Relaxed structures: F-43m InP(110) on Ia-3 Lu2O3(110)

6 cells of InP(110) on 2 of Lu2O3(110), with [1-1-1] along [001]; the film is strained by +0.4% and +0.4% in the plane and −0.2% along its normal. The learned potential PET-MAD placed the film on the substrate, for up to three pairs of terminations. DFT then relaxed up to 6 Å on each side of the interface, with the rest of the substrate held and the rest of the film rigid, and the same atoms of each slab alone.

The strained slab of F-43m InP(110) alone (66 In and 66 P atoms), relaxed in r2SCAN+rVV10:
132
Lattice="5.9118 8.3605 0 -11.8235 8.3605 0 0 0 34.56" pbc="T T F"
P -0.949 3.206 6.681
P 2.992 4.599 6.681
P -6.861 7.386 6.681
P -2.92 8.779 6.681
P 1.022 10.172 6.681
P -4.89 14.353 6.681
In 1.432 2.741 7.341
In -4.48 6.921 7.342
In -0.539 8.315 7.341
In 3.403 9.708 7.342
In -6.451 12.495 7.342
In -2.51 13.888 7.341
In -1.384 4.437 8.889
In 2.558 5.83 8.889
In -7.296 8.617 8.889
In -3.354 10.011 8.889
In 0.587 11.404 8.889
In -5.325 15.584 8.889
P -3.844 5.127 8.995
P 0.097 6.521 8.994
P 4.038 7.914 8.994
P -9.756 9.307 8.994
P -5.815 10.701 8.995
P -1.874 12.094 8.994
P -0.898 3.062 11.027
P 3.043 4.456 11.027
P -6.809 7.242 11.027
P -2.868 8.636 11.027
P 1.073 10.029 11.027
P -4.839 14.21 11.027
In 1.566 2.362 11.079
In -4.345 6.543 11.079
In -0.404 7.936 11.079
In 3.537 9.329 11.079
In -6.316 12.116 11.079
In -2.375 13.509 11.079
In -1.383 4.433 13.126
P -3.845 5.123 13.126
In 2.558 5.826 13.126
P 0.096 6.516 13.126
P 4.037 7.91 13.126
In -7.295 8.613 13.126
P -9.757 9.303 13.126
In -3.354 10.007 13.126
P -5.816 10.697 13.126
In 0.587 11.4 13.126
P -1.874 12.09 13.126
In -5.325 15.58 13.126
In 1.573 2.343 15.203
P -0.889 3.033 15.202
P 3.052 4.426 15.202
In -4.339 6.523 15.203
P -6.801 7.213 15.202
In -0.398 7.917 15.203
P -2.86 8.607 15.202
In 3.543 9.31 15.203
P 1.081 10 15.202
In -6.31 12.097 15.203
In -2.369 13.49 15.203
P -4.83 14.18 15.202
In -1.383 4.433 17.279
P -3.845 5.123 17.279
In 2.558 5.826 17.279
P 0.096 6.516 17.279
P 4.037 7.91 17.279
In -7.295 8.613 17.279
P -9.757 9.303 17.279
In -3.354 10.007 17.279
P -5.816 10.697 17.279
In 0.587 11.4 17.279
P -1.874 12.09 17.279
In -5.325 15.58 17.279
In 1.573 2.343 19.356
P -0.889 3.033 19.355
P 3.052 4.426 19.355
In -4.339 6.523 19.356
P -6.801 7.213 19.355
In -0.398 7.917 19.356
P -2.86 8.607 19.355
In 3.543 9.31 19.356
P 1.081 10 19.355
In -6.31 12.097 19.356
In -2.369 13.49 19.356
P -4.83 14.18 19.355
In -1.383 4.433 21.432
P -3.845 5.123 21.432
In 2.558 5.826 21.432
P 0.096 6.516 21.432
P 4.037 7.91 21.432
In -7.295 8.613 21.432
P -9.757 9.303 21.432
In -3.354 10.007 21.432
P -5.816 10.697 21.432
In 0.587 11.4 21.432
P -1.874 12.09 21.432
In -5.325 15.58 21.432
In 1.561 2.361 23.472
P -0.902 3.06 23.531
P 3.039 4.454 23.531
In -4.35 6.541 23.472
P -6.814 7.24 23.531
In -0.409 7.934 23.472
P -2.873 8.634 23.531
In 3.532 9.328 23.472
P 1.069 10.027 23.531
In -6.321 12.115 23.472
In -2.38 13.508 23.472
P -4.843 14.207 23.531
P -3.85 5.127 25.563
P 0.091 6.52 25.563
P 4.032 7.914 25.563
P -9.762 9.307 25.563
P -5.821 10.701 25.563
P -1.88 12.094 25.563
In -1.392 4.446 25.657
In 2.549 5.839 25.657
In -7.304 8.626 25.657
In -3.363 10.019 25.657
In 0.578 11.413 25.657
In -5.334 15.593 25.657
In 1.426 2.735 27.213
In -4.485 6.915 27.213
In -0.544 8.308 27.213
In 3.397 9.702 27.213
In -6.456 12.489 27.213
In -2.515 13.882 27.213
P -0.952 3.196 27.865
P 2.99 4.589 27.865
P -6.864 7.376 27.865
P -2.922 8.77 27.865
P 1.019 10.163 27.865
P -4.893 14.343 27.865

The interface (66 In, 80 Lu, 120 O and 66 P atoms), relaxed in r2SCAN+rVV10:
332
Lattice="5.9118 8.3605 0 -11.8235 8.3605 0 0 0 53.76" pbc="T T F"
Lu 1.667 4.94 6.946
O -3.636 7.742 6.874
O 5.231 7.742 6.874
O -6.857 9.109 6.873
O 2.011 9.109 6.873
Lu -1.288 13.3 6.946
O -5.064 4.956 6.951
O -0.438 5.33 7.041
O -8.02 13.316 6.951
O -3.394 13.69 7.041
Lu -7.609 11.172 7.138
Lu 1.258 11.172 7.138
O 1.951 2.932 7.215
Lu -1.708 7.018 7.158
O -1.005 11.293 7.215
Lu -4.664 15.379 7.158
O -2.59 3.157 7.266
Lu -4.771 9.493 7.318
Lu 4.097 9.493 7.318
O -5.546 11.518 7.266
Lu -4.627 6.384 8.452
Lu 4.241 6.384 8.452
O -9.61 8.266 8.483
O -0.742 8.266 8.483
O -6.918 6.172 8.613
O 1.949 6.173 8.613
Lu -1.437 4.136 8.703
Lu -4.393 12.496 8.703
O -0.464 2.188 8.768
Lu -7.423 8.334 8.786
Lu 1.444 8.334 8.786
O -3.42 10.548 8.768
O -2.495 6.112 8.881
O -5.451 14.472 8.881
O -5.255 8.445 9.143
O 3.612 8.445 9.143
Lu -10.188 10.306 9.084
Lu -1.321 10.306 9.084
O -7.92 10.463 9.128
O 0.948 10.463 9.128
Lu -1.287 7.152 10.445
Lu -4.243 15.513 10.445
O -2.499 3.146 10.493
O -4.913 5.439 10.466
O -5.455 11.506 10.493
O -7.869 13.799 10.466
O -0.446 5.077 10.587
O -3.402 13.438 10.587
Lu -1.303 1.327 10.657
O 1.973 3.367 10.746
Lu -7.19 5.506 10.678
Lu 1.678 5.506 10.678
Lu -4.259 9.687 10.657
O -0.983 11.727 10.746
O -8.06 7.6 10.829
O 0.807 7.6 10.829
O -11.003 9.106 10.843
O -2.136 9.106 10.843
Lu -4.619 3.291 10.894
Lu -7.575 11.652 10.894
Lu -1.674 4.319 12.247
O -5.079 8.356 12.168
O 3.788 8.356 12.168
Lu -4.63 12.679 12.247
O -2.252 6.504 12.253
O -5.208 14.865 12.253
O -8.164 10.13 12.403
O 0.703 10.13 12.403
Lu 1.478 2.09 12.487
Lu -4.434 6.27 12.487
Lu 4.434 6.27 12.487
Lu -1.478 10.451 12.487
O -0.704 2.41 12.572
O -3.659 10.771 12.572
O -6.615 6.037 12.723
O 2.252 6.037 12.723
Lu -7.194 8.222 12.728
Lu 1.674 8.222 12.728
O -3.788 4.185 12.807
O -6.744 12.545 12.807
Lu -1.282 0.906 14.057
O 2.123 3.41 14.134
O -0.832 4.946 14.142
Lu -4.238 9.267 14.057
O -0.832 11.77 14.134
O -3.788 13.306 14.142
O -10.852 9.18 14.219
O -1.985 9.18 14.219
Lu -1.674 7.038 14.298
Lu -7.586 11.219 14.298
Lu 1.282 11.219 14.298
Lu -4.63 15.399 14.298
O -8.419 7.459 14.377
O 0.449 7.459 14.377
Lu -7.586 5.364 14.538
Lu 1.282 5.364 14.538
O -3.927 7.134 14.454
O 4.941 7.134 14.454
O -6.361 9.409 14.462
O 2.507 9.409 14.462
O -3.659 4.094 15.788
O -6.615 12.454 15.788
O -0.971 2.046 15.873
Lu 1.282 2.229 15.868
O -3.927 10.406 15.873
Lu -1.674 10.589 15.868
O -6.361 6.411 16.023
O 2.507 6.411 16.023
Lu -1.478 4.18 16.108
Lu -7.39 8.361 16.108
Lu 1.478 8.361 16.108
Lu -4.434 12.541 16.108
O -8.419 10.31 16.193
O 0.449 10.31 16.193
Lu -4.238 6.132 16.348
O -1.985 6.315 16.343
Lu -7.194 14.492 16.348
O -4.941 14.675 16.343
O 0.704 4.267 16.428
O -2.252 12.627 16.428
Lu -4.238 2.997 17.678
Lu -7.194 11.357 17.678
O -8.419 7.312 17.754
O 0.449 7.312 17.754
O -6.361 9.262 17.839
O 2.507 9.262 17.839
O -10.852 9.587 17.762
O -1.985 9.587 17.762
Lu -1.282 1.322 17.918
Lu -7.194 5.503 17.918
Lu 1.674 5.503 17.918
Lu -4.238 9.683 17.918
O -3.927 7.541 17.997
O 4.941 7.541 17.997
O -2.123 3.414 18.074
O -5.079 4.951 18.082
O -5.079 11.775 18.074
O -8.035 13.311 18.082
Lu -10.542 7.454 18.158
Lu -1.674 7.454 18.158
O 0.805 4.184 19.389
O -2.106 12.536 19.436
Lu -7.59 8.499 19.475
Lu 1.275 8.514 19.5
O -8.174 10.664 19.456
O 0.714 10.719 19.54
O -5.188 14.31 19.631
Lu 1.475 2.098 19.695
O -2.263 5.939 19.659
Lu -4.435 6.25 19.714
Lu -1.471 10.433 19.741
Lu -7.379 14.636 19.731
O -6.615 6.585 19.798
O 2.267 6.614 19.795
Lu -4.21 12.411 19.92
O -0.7 1.843 19.964
Lu -1.282 4.019 19.971
O -9.715 8.35 20.005
O -0.848 8.357 20.026
O -3.66 10.225 19.958
Lu -7.149 5.126 21.343
Lu 1.695 5.112 21.29
O -4.955 4.991 21.446
O 5.146 7.519 21.448
O -3.861 7.615 21.388
O -6.756 9.127 21.358
O 2.088 9.183 21.404
O -7.879 13.381 21.429
Lu -7.569 11.246 21.51
Lu -4.591 15.451 21.518
O 2.023 2.989 21.607
Lu -1.693 6.991 21.604
Lu 1.267 11.213 21.622
O -5.429 11.663 21.586
O -2.496 3.241 21.693
O -0.444 5.192 21.717
O -3.417 13.606 21.737
Lu -4.675 9.562 21.766
O -0.957 11.275 21.765
Lu -1.58 1.189 21.906
O -9.614 8.436 22.814
O -0.68 8.323 22.903
O 2.022 6.248 23.019
O -6.809 6.388 22.989
Lu -4.653 6.553 23.027
Lu 4.189 6.438 23.112
O -2.685 5.881 23.181
Lu 1.528 8.269 23.25
O -3.419 10.534 23.181
Lu -4.365 12.495 23.191
O -0.317 2.355 23.259
Lu -1.489 4.173 23.261
Lu -7.471 8.415 23.304
Lu -10.026 10.371 23.413
O -7.886 10.53 23.45
O 3.646 8.401 23.47
Lu -1.333 10.158 23.498
O -5.342 8.631 23.78
O -5.644 14.115 23.841
O 0.81 10.406 23.854
In -4.522 9.785 25.444
P 2.391 3.826 25.736
P -2.891 7.883 25.705
P -3.301 12.174 25.73
P -3.03 3.876 25.808
P -9.213 8.105 25.783
In -4.754 14.363 25.823
P 2.441 7.9 25.982
In 1.376 10.236 25.959
In -4.313 5.949 26.436
In 1.17 5.862 26.523
In -10.552 10.081 26.586
P -6.201 10.041 27.654
In -7.75 12.079 27.742
P -6.351 14.233 27.845
P -6.346 5.92 27.922
In -7.784 8.062 27.902
P -0.407 10.185 27.853
In -1.983 12.199 27.894
In 3.93 7.891 27.997
In -1.892 8.109 28.003
In -1.934 3.786 28.087
P -0.566 1.652 28.198
P -0.584 5.913 28.248
P 2.619 3.774 29.946
In -4.943 10.114 29.929
P -9.271 7.96 30.01
P -3.426 8.046 30.046
In 0.99 10.077 30.007
P -3.407 12.178 30.02
In -4.898 14.253 29.989
In 1.122 1.704 30.143
P -3.47 3.808 30.094
In 1.119 5.845 30.133
In -4.886 5.938 30.055
P 2.483 7.99 30.086
P -0.451 1.72 32.113
In -1.922 3.811 32.114
P -6.362 5.901 32.113
P -0.451 5.901 32.113
In -7.834 7.991 32.114
In -1.922 7.991 32.114
In 3.99 7.991 32.114
P -6.362 10.081 32.113
P -0.451 10.081 32.113
In -7.834 12.172 32.114
In -1.922 12.172 32.114
P -6.362 14.261 32.113
In 1.034 1.721 34.19
P -3.407 3.811 34.19
P 2.505 3.811 34.19
In -4.878 5.901 34.19
In 1.034 5.901 34.19
P -9.318 7.991 34.19
P -3.407 7.991 34.19
P 2.505 7.991 34.19
In -4.878 10.081 34.19
In 1.034 10.082 34.19
P -3.407 12.171 34.19
In -4.878 14.262 34.19
P -0.451 1.72 36.266
In -1.922 3.811 36.267
P -6.362 5.901 36.266
P -0.451 5.901 36.266
In -7.834 7.991 36.267
In -1.922 7.991 36.267
In 3.99 7.991 36.267
P -6.362 10.081 36.266
P -0.451 10.081 36.266
In -7.834 12.172 36.267
In -1.922 12.172 36.267
P -6.362 14.261 36.266
In 1.034 1.721 38.343
P -3.407 3.811 38.343
P 2.505 3.811 38.343
In -4.878 5.901 38.343
In 1.034 5.901 38.343
P -9.318 7.991 38.343
P -3.407 7.991 38.343
P 2.505 7.991 38.343
In -4.878 10.081 38.343
In 1.034 10.082 38.343
P -3.407 12.171 38.343
In -4.878 14.262 38.343
P -0.451 1.72 40.419
In -1.922 3.811 40.42
P -6.362 5.901 40.419
P -0.451 5.901 40.419
In -7.834 7.991 40.42
In -1.922 7.991 40.42
In 3.99 7.991 40.42
P -6.362 10.081 40.419
P -0.451 10.081 40.419
In -7.834 12.172 40.42
In -1.922 12.172 40.42
P -6.362 14.261 40.419
In 1.055 1.716 42.459
P -3.377 3.807 42.519
P 2.535 3.807 42.519
In -4.857 5.897 42.459
In 1.055 5.897 42.459
P -9.289 7.987 42.519
P -3.377 7.987 42.519
P 2.535 7.987 42.519
In -4.857 10.077 42.459
In 1.055 10.077 42.459
P -3.377 12.168 42.519
In -4.857 14.257 42.459
P -0.445 1.717 44.551
In -1.907 3.807 44.644
P -6.357 5.897 44.551
P -0.445 5.897 44.551
In -7.819 7.987 44.644
In -1.907 7.987 44.644
In 4.005 7.987 44.644
P -6.357 10.077 44.551
P -0.445 10.077 44.551
In -7.819 12.167 44.644
In -1.907 12.167 44.644
P -6.357 14.257 44.551
In -4.46 5.894 46.201
In 1.452 5.894 46.201
In -10.371 10.075 46.201
In -4.46 10.075 46.201
In 1.452 10.074 46.201
In -4.46 14.255 46.201
P -3.232 3.806 46.852
P 2.68 3.806 46.852
P -9.144 7.986 46.852
P -3.232 7.986 46.852
P 2.68 7.986 46.852
P -3.232 12.166 46.852
